Relaxed surfaces of BaMn2As2 (I4/mmm)

Miller indices refer to the conventional cell with roughly a = 4.2 Å, c = 13.5 Å. A slab's termination, or an adsorbate's site, needn't be the most stable one. Unless it was free, the lattice is the bulk crystal's, which may come from another functional.

A (001) slab (8 As, 4 Ba and 8 Mn atoms), relaxed in r2SCAN:
20
Lattice="5.8863 0 0 0 5.8863 0 0 0 29.2906" pbc="T T F"
Ba 0 0 8.454
As 2.943 0 9.788
As 0 2.943 9.788
Mn 1.494 1.494 11.276
Mn 4.392 1.494 11.276
Mn 1.494 4.392 11.276
Mn 4.392 4.392 11.276
As 0 0 12.715
As 2.943 2.943 12.783
Ba 2.943 0 14.645
Ba 0 2.943 14.645
As 0 0 16.507
As 2.943 2.943 16.576
Mn 1.449 1.449 18.015
Mn 4.437 1.449 18.015
Mn 1.449 4.437 18.015
Mn 4.437 4.437 18.015
As 2.943 0 19.503
As 0 2.943 19.503
Ba 2.943 2.943 20.837

A (001) slab (4 As, 2 Ba and 4 Mn atoms, net moment 0.5 μB), relaxed in r2SCAN with the first 4 atoms held:
10
Lattice="4.1622 0 0 0 4.1622 0 0 0 27.392" pbc="T T F"
Mn 2.081 0 11.273
Mn 0 2.081 11.273
As 0 0 12.747
Ba 2.081 2.081 14.645
Ba 0 0 8.274
As 2.081 2.081 9.743
As 0 0 16.411
Mn 2.081 0 17.878
Mn 0 2.081 17.876
As 2.081 2.081 19.158
